Relaxed structures from a DFT study of an adlayer of Cp on Ru/Si-terminated CsCl-type RuSi(110)

They can include metastable forms and reference structures, such as a clean host or a free molecule. Learned potentials proposed many of the starting structures, and made any amorphous part.

A slab (C5H5Ru56Si56), relaxed in rev-vdW-DF2 with the first 56 atoms held:
122
Lattice="14.3579 0 0 -4.786 11.8446 0 0 0 25" pbc="T T F"
Si 3.59 0 6
Si 10.768 0 6
Ru 1.196 0.846 6
Ru 8.375 0.846 6
Si 5.982 1.692 6
Si 13.161 1.692 6
Ru 3.59 2.538 6
Ru 10.768 2.538 6
Si 1.196 3.384 6
Si 8.375 3.384 6
Ru -1.196 4.23 6
Ru 5.982 4.23 6
Si 3.59 5.076 6
Si 10.768 5.076 6
Ru 1.196 5.922 6
Ru 8.375 5.922 6
Si -1.196 6.768 6
Si 5.982 6.768 6
Ru 3.59 7.614 6
Ru 10.768 7.614 6
Si 1.197 8.46 6
Si 8.375 8.46 6
Ru -1.196 9.306 6
Ru 5.982 9.306 6
Si -3.59 10.152 6
Si 3.59 10.152 6
Ru 1.197 10.999 6
Ru 8.375 10.999 6
Si 0 0 8.072
Si 7.179 0 8.072
Ru 4.786 0.846 8.072
Ru 11.965 0.846 8.072
Si 2.393 1.692 8.072
Si 9.572 1.692 8.072
Ru 0 2.538 8.072
Ru 7.179 2.538 8.072
Si 4.786 3.384 8.072
Si 11.965 3.384 8.072
Ru 2.393 4.23 8.072
Ru 9.572 4.23 8.072
Si 0 5.076 8.072
Si 7.179 5.076 8.072
Ru -2.393 5.922 8.072
Ru 4.786 5.922 8.072
Si 2.393 6.768 8.072
Si 9.572 6.768 8.072
Ru 0 7.614 8.072
Ru 7.179 7.614 8.072
Si -2.393 8.46 8.072
Si 4.786 8.46 8.072
Ru 2.393 9.306 8.072
Ru 9.572 9.306 8.072
Si 0 10.152 8.072
Si 7.179 10.152 8.072
Ru -2.393 10.999 8.072
Ru 4.786 10.999 8.072
Ru 1.182 0.854 10.076
Ru 8.376 0.852 10.086
Ru 3.58 2.537 10.065
Ru 10.775 2.54 10.082
Ru -1.191 4.241 10.087
Ru 5.992 4.222 10.076
Ru 8.377 5.929 10.087
Ru 1.174 5.951 10.107
Ru 3.569 7.646 10.107
Ru 10.766 7.62 10.086
Ru -1.179 9.27 10.107
Ru 5.969 9.304 10.089
Ru 1.227 10.971 10.107
Ru 8.371 10.985 10.085
Si 10.771 0.003 10.176
Si 5.987 1.699 10.17
Si 13.161 1.692 10.186
Si 1.193 3.381 10.178
Si 8.379 3.385 10.188
Si 3.601 5.058 10.173
Si 10.766 5.076 10.175
Si -1.202 6.763 10.209
Si 5.987 6.766 10.177
Si 8.372 8.46 10.191
Si -3.597 10.149 10.171
Si 3.596 10.158 10.207
Si -1.196 11.841 10.177
Si 1.185 8.477 10.262
Ru 11.971 0.842 12.118
Ru 4.794 0.872 12.094
Ru -0.006 2.548 12.124
Ru 7.179 2.541 12.126
Ru 2.396 4.207 12.11
Ru 9.576 4.23 12.118
Ru 4.806 5.908 12.107
Ru 11.927 5.916 12.123
Si 2.441 6.699 12.146
Ru 7.167 7.613 12.124
Ru 9.572 9.306 12.129
Ru -2.418 11.003 12.097
Ru 4.803 11.032 12.124
Si 7.168 0.003 12.223
Si -2.384 8.47 12.219
Si 14.351 0.003 12.3
Si 2.39 1.684 12.258
Si 9.586 1.715 12.3
Si 4.792 3.391 12.312
Si 11.955 3.368 12.307
Si -0.015 5.056 12.26
Si 7.192 5.071 12.301
Si 9.541 6.761 12.296
Ru 0.039 7.594 12.273
Si 4.802 8.468 12.259
Ru 2.395 9.269 12.272
Si 7.194 10.153 12.289
Si -0.074 10.261 12.573
C 0.919 7.576 14.442
C 2.124 8.435 14.443
C -0.222 8.409 14.463
C 0.208 9.848 14.461
C 1.709 9.784 14.467
H 0.939 6.539 14.773
H -1.2 8.093 14.82
H 3.098 8.078 14.774
H 2.327 10.607 14.822
H -0.269 10.516 15.188

A slab (C5H5Ru56Si56), relaxed in rev-vdW-DF2 with the first 56 atoms held:
122
Lattice="14.3579 0 0 -4.786 11.8446 0 0 0 25" pbc="T T F"
Si 3.59 0 6
Si 10.768 0 6
Ru 1.196 0.846 6
Ru 8.375 0.846 6
Si 5.982 1.692 6
Si 13.161 1.692 6
Ru 3.59 2.538 6
Ru 10.768 2.538 6
Si 1.196 3.384 6
Si 8.375 3.384 6
Ru -1.196 4.23 6
Ru 5.982 4.23 6
Si 3.59 5.076 6
Si 10.768 5.076 6
Ru 1.196 5.922 6
Ru 8.375 5.922 6
Si -1.196 6.768 6
Si 5.982 6.768 6
Ru 3.59 7.614 6
Ru 10.768 7.614 6
Si 1.197 8.46 6
Si 8.375 8.46 6
Ru -1.196 9.306 6
Ru 5.982 9.306 6
Si -3.59 10.152 6
Si 3.59 10.152 6
Ru 1.197 10.999 6
Ru 8.375 10.999 6
Si 0 0 8.072
Si 7.179 0 8.072
Ru 4.786 0.846 8.072
Ru 11.965 0.846 8.072
Si 2.393 1.692 8.072
Si 9.572 1.692 8.072
Ru 0 2.538 8.072
Ru 7.179 2.538 8.072
Si 4.786 3.384 8.072
Si 11.965 3.384 8.072
Ru 2.393 4.23 8.072
Ru 9.572 4.23 8.072
Si 0 5.076 8.072
Si 7.179 5.076 8.072
Ru -2.393 5.922 8.072
Ru 4.786 5.922 8.072
Si 2.393 6.768 8.072
Si 9.572 6.768 8.072
Ru 0 7.614 8.072
Ru 7.179 7.614 8.072
Si -2.393 8.46 8.072
Si 4.786 8.46 8.072
Ru 2.393 9.306 8.072
Ru 9.572 9.306 8.072
Si 0 10.152 8.072
Si 7.179 10.152 8.072
Ru -2.393 10.999 8.072
Ru 4.786 10.999 8.072
Ru 1.207 0.853 10.088
Ru 8.353 0.874 10.108
Ru 3.614 2.501 10.112
Ru 10.759 2.534 10.087
Ru -1.202 4.22 10.088
Ru 6.008 4.201 10.106
Ru 1.187 5.925 10.079
Ru 8.371 5.918 10.087
Ru 3.592 7.613 10.073
Ru 10.767 7.614 10.084
Ru -1.192 9.306 10.086
Ru 5.993 9.304 10.078
Ru 1.169 11.029 10.113
Ru 8.38 11.011 10.088
Si 10.775 0.002 10.177
Si 5.981 1.686 10.244
Si 13.163 1.693 10.19
Si 1.19 3.386 10.18
Si 8.39 3.395 10.203
Si 3.583 5.088 10.176
Si 10.769 5.079 10.181
Si -1.198 6.768 10.187
Si 5.986 6.774 10.181
Si 1.195 8.453 10.179
Si 8.378 8.462 10.187
Si 3.597 10.145 10.177
Si -3.59 10.151 10.178
Si -1.207 11.836 10.206
Ru 11.956 0.853 12.127
Ru 0.008 2.538 12.127
Ru 2.379 4.239 12.107
Ru 9.588 4.247 12.127
Ru -2.391 5.922 12.12
Ru 4.787 5.941 12.112
Ru 0.001 7.617 12.126
Ru 7.182 7.612 12.125
Ru 2.391 9.293 12.106
Ru 9.572 9.311 12.12
Ru -2.409 10.981 12.124
Ru 4.809 10.99 12.105
Ru 7.151 2.526 12.24
Si 4.749 3.445 12.171
Si 2.438 11.803 12.234
Ru 4.811 0.862 12.263
Si 2.385 1.692 12.266
Si 9.572 1.696 12.258
Si 11.984 3.389 12.29
Si -0.006 5.082 12.296
Si 7.187 5.091 12.273
Si 2.39 6.763 12.302
Si 9.582 6.788 12.3
Si -2.402 8.444 12.301
Si 4.788 8.467 12.289
Si -0.001 10.144 12.259
Si 7.192 10.152 12.297
Si 9.553 11.843 12.292
C 5.28 1.686 14.435
C 6.672 2.192 14.465
H 4.427 2.33 14.65
C 5.315 0.305 14.763
H 6.876 3.202 14.834
C 7.471 1.07 14.92
H -0.344 11.54 14.988
H 8.546 1.11 15.093
C 1.889 11.789 15.058
H 2.233 10.792 15.329

A slab (C5H5Ru56Si56), relaxed in rev-vdW-DF2 with the first 56 atoms held:
122
Lattice="14.3579 0 0 -4.786 11.8446 0 0 0 25" pbc="T T F"
Si 3.59 0 6
Si 10.768 0 6
Ru 1.196 0.846 6
Ru 8.375 0.846 6
Si 5.982 1.692 6
Si 13.161 1.692 6
Ru 3.59 2.538 6
Ru 10.768 2.538 6
Si 1.196 3.384 6
Si 8.375 3.384 6
Ru -1.196 4.23 6
Ru 5.982 4.23 6
Si 3.59 5.076 6
Si 10.768 5.076 6
Ru 1.196 5.922 6
Ru 8.375 5.922 6
Si -1.196 6.768 6
Si 5.982 6.768 6
Ru 3.59 7.614 6
Ru 10.768 7.614 6
Si 1.197 8.46 6
Si 8.375 8.46 6
Ru -1.196 9.306 6
Ru 5.982 9.306 6
Si -3.59 10.152 6
Si 3.59 10.152 6
Ru 1.197 10.999 6
Ru 8.375 10.999 6
Si 0 0 8.072
Si 7.179 0 8.072
Ru 4.786 0.846 8.072
Ru 11.965 0.846 8.072
Si 2.393 1.692 8.072
Si 9.572 1.692 8.072
Ru 0 2.538 8.072
Ru 7.179 2.538 8.072
Si 4.786 3.384 8.072
Si 11.965 3.384 8.072
Ru 2.393 4.23 8.072
Ru 9.572 4.23 8.072
Si 0 5.076 8.072
Si 7.179 5.076 8.072
Ru -2.393 5.922 8.072
Ru 4.786 5.922 8.072
Si 2.393 6.768 8.072
Si 9.572 6.768 8.072
Ru 0 7.614 8.072
Ru 7.179 7.614 8.072
Si -2.393 8.46 8.072
Si 4.786 8.46 8.072
Ru 2.393 9.306 8.072
Ru 9.572 9.306 8.072
Si 0 10.152 8.072
Si 7.179 10.152 8.072
Ru -2.393 10.999 8.072
Ru 4.786 10.999 8.072
Ru 1.207 0.854 10.088
Ru 8.353 0.872 10.106
Ru 3.616 2.501 10.114
Ru 10.759 2.534 10.087
Ru -1.202 4.221 10.087
Ru 6.008 4.203 10.105
Ru 1.187 5.926 10.079
Ru 8.371 5.919 10.087
Ru 3.593 7.613 10.073
Ru 10.768 7.614 10.084
Ru -1.192 9.307 10.086
Ru 5.993 9.304 10.078
Ru 1.169 11.031 10.114
Ru 8.38 11.011 10.088
Si 10.775 0.002 10.177
Si 5.982 1.686 10.245
Si 13.163 1.693 10.19
Si 1.189 3.386 10.179
Si 8.391 3.395 10.202
Si 3.582 5.09 10.175
Si 10.769 5.079 10.181
Si -1.198 6.768 10.187
Si 5.986 6.773 10.181
Si 1.195 8.453 10.178
Si 8.377 8.461 10.187
Si 3.597 10.146 10.177
Si -3.591 10.151 10.177
Si -1.207 11.838 10.208
Ru 11.956 0.852 12.127
Ru 0.006 2.539 12.127
Ru 2.377 4.237 12.106
Ru 9.589 4.248 12.127
Ru -2.392 5.922 12.12
Ru 4.787 5.94 12.113
Ru 0.001 7.616 12.127
Ru 7.18 7.611 12.125
Ru 2.39 9.291 12.105
Ru 9.57 9.31 12.12
Ru -2.414 10.978 12.123
Ru 4.807 10.991 12.105
Ru 7.158 2.529 12.236
Si 4.747 3.445 12.163
Si 2.437 11.802 12.244
Ru 4.805 0.856 12.269
Si 2.382 1.691 12.267
Si 9.573 1.695 12.26
Si 11.983 3.388 12.29
Si -0.007 5.082 12.297
Si 7.187 5.09 12.276
Si 2.39 6.762 12.303
Si 9.581 6.787 12.3
Si -2.404 8.443 12.302
Si 4.787 8.467 12.288
Si -0.004 10.141 12.254
Si 7.191 10.151 12.297
Si 9.551 11.842 12.292
C 5.311 1.814 14.416
C 6.74 2.179 14.465
H 4.518 2.535 14.619
C 5.193 0.423 14.678
C 7.419 0.967 14.902
H 7.038 3.155 14.858
H -0.523 11.764 14.935
C 1.729 11.771 14.998
H 8.492 0.892 15.079
H 1.965 10.738 15.247

A slab (C10H10Ru56Si56), relaxed in rev-vdW-DF2 with the first 56 atoms held:
132
Lattice="14.3579 0 0 -4.786 11.8446 0 0 0 25" pbc="T T F"
Si 3.59 0 6
Si 10.768 0 6
Ru 1.196 0.846 6
Ru 8.375 0.846 6
Si 5.982 1.692 6
Si 13.161 1.692 6
Ru 3.59 2.538 6
Ru 10.768 2.538 6
Si 1.196 3.384 6
Si 8.375 3.384 6
Ru -1.196 4.23 6
Ru 5.982 4.23 6
Si 3.59 5.076 6
Si 10.768 5.076 6
Ru 1.196 5.922 6
Ru 8.375 5.922 6
Si -1.196 6.768 6
Si 5.982 6.768 6
Ru 3.59 7.614 6
Ru 10.768 7.614 6
Si 1.197 8.46 6
Si 8.375 8.46 6
Ru -1.196 9.306 6
Ru 5.982 9.306 6
Si -3.59 10.152 6
Si 3.59 10.152 6
Ru 1.197 10.999 6
Ru 8.375 10.999 6
Si 0 0 8.072
Si 7.179 0 8.072
Ru 4.786 0.846 8.072
Ru 11.965 0.846 8.072
Si 2.393 1.692 8.072
Si 9.572 1.692 8.072
Ru 0 2.538 8.072
Ru 7.179 2.538 8.072
Si 4.786 3.384 8.072
Si 11.965 3.384 8.072
Ru 2.393 4.23 8.072
Ru 9.572 4.23 8.072
Si 0 5.076 8.072
Si 7.179 5.076 8.072
Ru -2.393 5.922 8.072
Ru 4.786 5.922 8.072
Si 2.393 6.768 8.072
Si 9.572 6.768 8.072
Ru 0 7.614 8.072
Ru 7.179 7.614 8.072
Si -2.393 8.46 8.072
Si 4.786 8.46 8.072
Ru 2.393 9.306 8.072
Ru 9.572 9.306 8.072
Si 0 10.152 8.072
Si 7.179 10.152 8.072
Ru -2.393 10.999 8.072
Ru 4.786 10.999 8.072
Ru 8.384 0.838 10.094
Ru 1.172 0.896 10.097
Ru 3.6 2.538 10.068
Ru 10.787 2.499 10.108
Ru -1.175 4.197 10.111
Ru 5.996 4.214 10.081
Ru 1.159 5.938 10.105
Ru 8.371 5.943 10.077
Ru 3.572 7.65 10.097
Ru 10.791 7.625 10.064
Ru -1.157 9.268 10.101
Ru 5.982 9.302 10.091
Ru 1.23 10.978 10.111
Ru 8.345 11.019 10.105
Si 3.584 0.02 10.155
Si 5.987 1.695 10.185
Si 1.198 3.386 10.187
Si 8.371 3.386 10.18
Si 3.587 5.08 10.17
Si 10.751 5.094 10.16
Si -1.202 6.767 10.204
Si 5.985 6.768 10.172
Si 8.375 8.453 10.176
Si -3.602 10.158 10.17
Si 3.595 10.153 10.194
Si 5.977 11.838 10.194
Si 13.171 1.673 10.267
Si 1.21 8.438 10.26
Ru 4.779 0.862 12.111
Ru 7.193 2.53 12.128
Ru 2.414 4.21 12.1
Ru 9.554 4.245 12.101
Ru 4.799 5.917 12.094
Ru 11.921 5.918 12.109
Ru 7.171 7.611 12.128
Ru 9.568 9.276 12.101
Si -0.045 10.22 12.148
Ru -2.397 11.013 12.073
Ru 4.797 10.975 12.132
Si 2.372 1.675 12.235
Si 11.903 3.439 12.157
Si 0.016 5.096 12.203
Si 4.764 8.425 12.228
Si -2.409 8.462 12.217
Si 7.208 10.148 12.22
Si 7.166 0.013 12.254
Ru 11.965 0.868 12.273
Si 9.569 1.706 12.26
Ru -0.057 2.562 12.288
Si 4.815 3.396 12.267
Si 7.175 5.082 12.314
Si 9.532 6.75 12.345
Ru 0.009 7.641 12.275
Ru 2.358 9.311 12.273
Si 2.477 6.671 12.616
Si -4.726 11.734 12.601
C 12.207 1.714 14.434
C -0.945 2.571 14.442
C 0.254 8.507 14.433
C 1.463 9.361 14.43
C 14.124 0.301 14.483
C 12.623 0.364 14.469
C 0.196 1.74 14.481
C 2.164 7.085 14.498
C 0.663 7.157 14.483
C 2.599 8.522 14.479
H -0.723 8.873 14.748
H 1.445 10.402 14.749
H 1.173 2.057 14.843
H 11.231 2.074 14.757
H -0.971 3.61 14.769
H 0.034 6.345 14.844
H 3.578 8.838 14.836
H 7.218 11.387 14.825
H 2.633 6.425 15.236
H -4.546 11.478 15.212

A slab (C10H10Ru56Si56), relaxed in rev-vdW-DF2 with the first 56 atoms held:
132
Lattice="14.3579 0 0 -4.786 11.8446 0 0 0 25" pbc="T T F"
Si 3.59 0 6
Si 10.768 0 6
Ru 1.196 0.846 6
Ru 8.375 0.846 6
Si 5.982 1.692 6
Si 13.161 1.692 6
Ru 3.59 2.538 6
Ru 10.768 2.538 6
Si 1.196 3.384 6
Si 8.375 3.384 6
Ru -1.196 4.23 6
Ru 5.982 4.23 6
Si 3.59 5.076 6
Si 10.768 5.076 6
Ru 1.196 5.922 6
Ru 8.375 5.922 6
Si -1.196 6.768 6
Si 5.982 6.768 6
Ru 3.59 7.614 6
Ru 10.768 7.614 6
Si 1.197 8.46 6
Si 8.375 8.46 6
Ru -1.196 9.306 6
Ru 5.982 9.306 6
Si -3.59 10.152 6
Si 3.59 10.152 6
Ru 1.197 10.999 6
Ru 8.375 10.999 6
Si 0 0 8.072
Si 7.179 0 8.072
Ru 4.786 0.846 8.072
Ru 11.965 0.846 8.072
Si 2.393 1.692 8.072
Si 9.572 1.692 8.072
Ru 0 2.538 8.072
Ru 7.179 2.538 8.072
Si 4.786 3.384 8.072
Si 11.965 3.384 8.072
Ru 2.393 4.23 8.072
Ru 9.572 4.23 8.072
Si 0 5.076 8.072
Si 7.179 5.076 8.072
Ru -2.393 5.922 8.072
Ru 4.786 5.922 8.072
Si 2.393 6.768 8.072
Si 9.572 6.768 8.072
Ru 0 7.614 8.072
Ru 7.179 7.614 8.072
Si -2.393 8.46 8.072
Si 4.786 8.46 8.072
Ru 2.393 9.306 8.072
Ru 9.572 9.306 8.072
Si 0 10.152 8.072
Si 7.179 10.152 8.072
Ru -2.393 10.999 8.072
Ru 4.786 10.999 8.072
Ru 1.197 0.846 10.055
Ru 8.375 0.846 10.091
Ru 3.599 2.543 10.072
Ru 10.733 2.573 10.108
Ru -1.212 4.245 10.101
Ru 5.992 4.223 10.076
Ru 8.39 5.899 10.095
Ru 1.153 5.951 10.11
Ru 3.575 7.637 10.095
Ru 10.812 7.585 10.11
Ru -1.181 9.291 10.101
Ru 5.973 9.314 10.076
Ru 1.232 10.964 10.108
Ru 8.366 10.994 10.072
Si 3.579 0.02 10.174
Si 10.767 0 10.167
Si 5.984 1.692 10.167
Si 13.171 1.672 10.174
Si 1.198 3.377 10.166
Si 8.367 3.385 10.211
Si 3.584 5.081 10.184
Si -1.196 6.768 10.242
Si 5.983 6.768 10.157
Si 8.381 8.456 10.184
Si -3.59 10.16 10.166
Si 3.598 10.152 10.211
Si 10.757 5.096 10.256
Si 1.208 8.44 10.256
Ru 11.954 0.836 12.105
Ru 4.797 0.856 12.105
Ru 0.032 2.502 12.108
Ru 7.149 2.523 12.124
Si 12.02 3.306 12.137
Ru 2.374 4.215 12.099
Ru 4.812 5.911 12.099
Ru 7.153 7.626 12.099
Ru 9.591 9.322 12.099
Si -0.055 10.23 12.137
Ru -2.425 11.035 12.108
Ru 4.816 11.014 12.124
Si 0.034 5.071 12.224
Si 7.196 5.098 12.227
Si 4.769 8.439 12.227
Si -2.426 8.465 12.224
Si 7.185 0 12.266
Si 2.421 1.697 12.32
Si 9.566 1.692 12.266
Si 4.758 3.38 12.275
Ru 9.585 4.247 12.266
Ru 11.989 5.829 12.277
Ru -0.024 7.708 12.277
Ru 2.38 9.289 12.266
Si 7.207 10.157 12.275
Si 9.544 11.839 12.32
Si 2.492 6.666 12.61
Si 9.473 6.871 12.61
C 10.485 4.166 14.435
C 11.704 5.003 14.44
C 0.262 8.534 14.44
C 1.48 9.371 14.435
C 9.358 5.015 14.471
C 9.81 6.45 14.481
C 11.31 6.36 14.465
C 2.155 7.087 14.481
C 0.655 7.177 14.465
C 2.607 8.521 14.471
H 10.49 3.121 14.744
H 1.476 10.416 14.744
H -1.689 4.62 14.769
H 8.375 4.711 14.826
H 0.026 6.364 14.823
H -2.419 7.173 14.822
H 3.591 8.826 14.826
H -0.704 8.917 14.769
H 2.608 6.424 15.229
H 9.357 7.113 15.228

A slab (C10H10Ru56Si56), relaxed in rev-vdW-DF2 with the first 56 atoms held:
132
Lattice="14.3579 0 0 -4.786 11.8446 0 0 0 25" pbc="T T F"
Si 3.59 0 6
Si 10.768 0 6
Ru 1.196 0.846 6
Ru 8.375 0.846 6
Si 5.982 1.692 6
Si 13.161 1.692 6
Ru 3.59 2.538 6
Ru 10.768 2.538 6
Si 1.196 3.384 6
Si 8.375 3.384 6
Ru -1.196 4.23 6
Ru 5.982 4.23 6
Si 3.59 5.076 6
Si 10.768 5.076 6
Ru 1.196 5.922 6
Ru 8.375 5.922 6
Si -1.196 6.768 6
Si 5.982 6.768 6
Ru 3.59 7.614 6
Ru 10.768 7.614 6
Si 1.197 8.46 6
Si 8.375 8.46 6
Ru -1.196 9.306 6
Ru 5.982 9.306 6
Si -3.59 10.152 6
Si 3.59 10.152 6
Ru 1.197 10.999 6
Ru 8.375 10.999 6
Si 0 0 8.072
Si 7.179 0 8.072
Ru 4.786 0.846 8.072
Ru 11.965 0.846 8.072
Si 2.393 1.692 8.072
Si 9.572 1.692 8.072
Ru 0 2.538 8.072
Ru 7.179 2.538 8.072
Si 4.786 3.384 8.072
Si 11.965 3.384 8.072
Ru 2.393 4.23 8.072
Ru 9.572 4.23 8.072
Si 0 5.076 8.072
Si 7.179 5.076 8.072
Ru -2.393 5.922 8.072
Ru 4.786 5.922 8.072
Si 2.393 6.768 8.072
Si 9.572 6.768 8.072
Ru 0 7.614 8.072
Ru 7.179 7.614 8.072
Si -2.393 8.46 8.072
Si 4.786 8.46 8.072
Ru 2.393 9.306 8.072
Ru 9.572 9.306 8.072
Si 0 10.152 8.072
Si 7.179 10.152 8.072
Ru -2.393 10.999 8.072
Ru 4.786 10.999 8.072
Ru 1.167 0.88 10.11
Ru 8.388 0.857 10.058
Ru 3.573 2.532 10.094
Ru 10.81 2.495 10.113
Ru -1.162 4.219 10.103
Ru 5.948 4.241 10.104
Ru 1.213 5.929 10.094
Ru 8.334 5.966 10.112
Ru 3.619 7.58 10.11
Ru 10.756 7.604 10.058
Ru -1.189 9.292 10.079
Ru 6.006 9.294 10.107
Ru 1.19 11.014 10.079
Ru 8.352 11.011 10.107
Si 5.976 1.684 10.173
Si 1.2 3.39 10.195
Si 8.367 3.383 10.162
Si 3.586 5.071 10.195
Si 10.777 5.078 10.162
Si -1.19 6.777 10.173
Si 1.196 8.464 10.18
Si 8.378 8.464 10.201
Si -3.575 10.133 10.159
Si 3.575 10.172 10.158
Si -1.196 11.841 10.18
Si 5.98 11.841 10.201
Si 13.15 1.704 10.263
Si 5.994 6.756 10.263
Ru 4.775 0.841 12.126
Ru 7.172 2.501 12.098
Ru 2.393 4.23 12.133
Ru 9.572 4.231 12.075
Ru -2.386 5.959 12.098
Ru 0.011 7.619 12.126
Ru 2.385 9.318 12.101
Ru 9.63 9.281 12.108
Ru -2.385 10.988 12.101
Ru 4.728 11.024 12.108
Si 9.58 1.703 12.183
Si 4.815 3.378 12.223
Si -0.029 5.083 12.222
Si 9.564 6.757 12.183
Si 4.731 8.525 12.159
Si 7.179 10.152 12.224
Si -4.731 11.78 12.159
Ru 12.028 0.791 12.283
Si 2.39 1.675 12.259
Ru -0.02 2.523 12.27
Ru 4.806 5.938 12.27
Si 2.396 6.785 12.259
Ru 7.116 7.669 12.283
Si -2.341 8.489 12.344
Si 0 10.153 12.314
Si 2.341 11.816 12.345
Si 11.908 3.512 12.558
Si 7.235 4.947 12.56
C 12.879 0.807 14.439
C 11.732 1.633 14.448
C -0.279 1.673 14.433
C 12.153 3.075 14.444
C 6.989 5.386 14.446
C 5.064 6.788 14.434
C 7.412 6.827 14.449
C 6.265 7.654 14.439
C -0.702 3.021 14.453
C 5.486 5.44 14.454
H 0.698 1.322 14.765
H 10.755 1.313 14.808
H -0.094 3.847 14.819
H 4.878 4.615 14.82
H 4.088 7.14 14.765
H 8.389 7.147 14.809
H 6.237 8.685 14.789
H 8.122 11.621 14.79
H 11.671 3.739 15.171
H 7.471 4.721 15.173

A slab (C10H10Ru56Si56), relaxed in rev-vdW-DF2 with the first 56 atoms held:
132
Lattice="14.3579 0 0 -4.786 11.8446 0 0 0 25" pbc="T T F"
Si 3.59 0 6
Si 10.768 0 6
Ru 1.196 0.846 6
Ru 8.375 0.846 6
Si 5.982 1.692 6
Si 13.161 1.692 6
Ru 3.59 2.538 6
Ru 10.768 2.538 6
Si 1.196 3.384 6
Si 8.375 3.384 6
Ru -1.196 4.23 6
Ru 5.982 4.23 6
Si 3.59 5.076 6
Si 10.768 5.076 6
Ru 1.196 5.922 6
Ru 8.375 5.922 6
Si -1.196 6.768 6
Si 5.982 6.768 6
Ru 3.59 7.614 6
Ru 10.768 7.614 6
Si 1.197 8.46 6
Si 8.375 8.46 6
Ru -1.196 9.306 6
Ru 5.982 9.306 6
Si -3.59 10.152 6
Si 3.59 10.152 6
Ru 1.197 10.999 6
Ru 8.375 10.999 6
Si 0 0 8.072
Si 7.179 0 8.072
Ru 4.786 0.846 8.072
Ru 11.965 0.846 8.072
Si 2.393 1.692 8.072
Si 9.572 1.692 8.072
Ru 0 2.538 8.072
Ru 7.179 2.538 8.072
Si 4.786 3.384 8.072
Si 11.965 3.384 8.072
Ru 2.393 4.23 8.072
Ru 9.572 4.23 8.072
Si 0 5.076 8.072
Si 7.179 5.076 8.072
Ru -2.393 5.922 8.072
Ru 4.786 5.922 8.072
Si 2.393 6.768 8.072
Si 9.572 6.768 8.072
Ru 0 7.614 8.072
Ru 7.179 7.614 8.072
Si -2.393 8.46 8.072
Si 4.786 8.46 8.072
Ru 2.393 9.306 8.072
Ru 9.572 9.306 8.072
Si 0 10.152 8.072
Si 7.179 10.152 8.072
Ru -2.393 10.999 8.072
Ru 4.786 10.999 8.072
Ru 8.362 0.839 10.064
Ru 1.21 0.853 10.064
Ru 3.61 2.541 10.079
Ru 10.778 2.523 10.078
Ru -1.228 4.261 10.104
Ru 5.965 4.268 10.102
Ru 1.176 5.966 10.112
Ru 8.365 5.959 10.116
Ru 3.61 7.57 10.113
Ru 10.778 7.577 10.116
Ru -1.18 9.268 10.102
Ru 6.014 9.275 10.102
Ru 1.175 10.996 10.079
Ru 8.365 11.013 10.078
Si 3.59 0.006 10.178
Si 10.768 0.006 10.171
Si 5.981 1.686 10.178
Si 13.161 1.686 10.171
Si 1.194 3.39 10.167
Si 8.382 3.362 10.162
Si 3.593 5.074 10.192
Si 10.764 5.068 10.204
Si 1.193 8.463 10.192
Si 8.379 8.469 10.204
Si 3.592 10.146 10.166
Si -3.597 10.175 10.161
Si -1.191 6.749 10.266
Si 5.976 6.787 10.266
Ru 4.786 0.846 12.124
Ru 11.964 0.846 12.132
Ru -0.006 2.521 12.091
Ru 7.18 2.519 12.103
Ru 2.383 4.218 12.099
Ru 9.563 4.175 12.108
Ru 2.402 9.318 12.099
Ru 9.58 9.362 12.108
Ru -2.394 11.018 12.103
Ru 4.791 11.014 12.091
Si 11.982 3.38 12.219
Si 7.21 5.001 12.157
Si 2.393 6.768 12.185
Si 9.571 6.769 12.228
Si -2.425 8.535 12.156
Si 7.161 10.158 12.218
Si 0.014 0.023 12.332
Si 7.186 0.008 12.277
Si 2.385 1.683 12.277
Si 9.558 1.668 12.332
Si 4.782 3.363 12.253
Ru 4.842 5.904 12.282
Ru -2.399 5.952 12.281
Ru -0.055 7.631 12.281
Ru 7.183 7.588 12.281
Si 0.003 10.172 12.253
Si 0.051 4.972 12.59
Si 4.73 8.562 12.59
C 5.721 5.874 14.438
C 6.921 6.74 14.446
C -2.131 6.81 14.445
C -0.923 7.665 14.438
C -0.223 5.387 14.481
C -1.724 5.458 14.48
C 4.577 6.704 14.47
C 0.213 6.823 14.47
C 5 8.145 14.482
C 6.501 8.087 14.481
H 12.011 4.64 14.836
H 5.746 4.836 14.769
H 3.603 6.375 14.828
H 7.897 6.383 14.772
H 1.19 7.144 14.827
H 11.254 7.177 14.769
H -0.938 8.702 14.771
H 7.117 8.912 14.835
H 0.248 4.716 15.21
H 4.521 8.81 15.209
